Relaxed crystal structures

Mn2Ge3O8 (C2/m), relaxed in r2SCAN+U:
{"group": "C2/m", "cell": {"a": 10.498, "b": 5.771, "c": 4.881, "beta": 109.36}, "sites": [["Mn", "4i", 0.2809, 0, 0.8461], ["Ge", "2a", 0, 0, 0], ["Ge", "4h", 0, 0.2629, 0.5], ["O", "4i", 0.1007, 0, 0.4046], ["O", "4i", 0.3935, 0, 0.5618], ["O", "8j", 0.1067, 0.2236, 0.8926]]}

Ca4MnO5 (I4/m), relaxed in r2SCAN+U:
{"group": "I4/m", "cell": {"a": 7.456, "c": 4.746}, "sites": [["Ca", "8h", 0.2027, 0.3994, 0], ["Mn", "2a", 0, 0, 0], ["O", "2b", 0, 0, 0.5], ["O", "8h", 0.0959, 0.7076, 0]]}

TbMnO4 (I41/amd), relaxed in r2SCAN+U:
{"group": "I4_1/amd", "origin": 2, "cell": {"a": 7.129, "c": 6.227}, "sites": [["Tb", "4a", 0, 0.75, 0.125], ["Mn", "4b", 0, 0.25, 0.375], ["O", "16h", 0, 0.0694, 0.1999]]}

Ca4MnO5 (R-3m), relaxed in r2SCAN+U:
{"group": "R-3m", "cell": {"a": 3.348, "c": 40.681}, "sites": [["Mn", "3a", 0, 0, 0], ["Ca", "6c", 0, 0, 0.3972], ["Ca", "6c", 0, 0, 0.2009], ["O", "6c", 0, 0, 0.3031], ["O", "6c", 0, 0, 0.0981], ["O", "3b", 0, 0, 0.5]]}
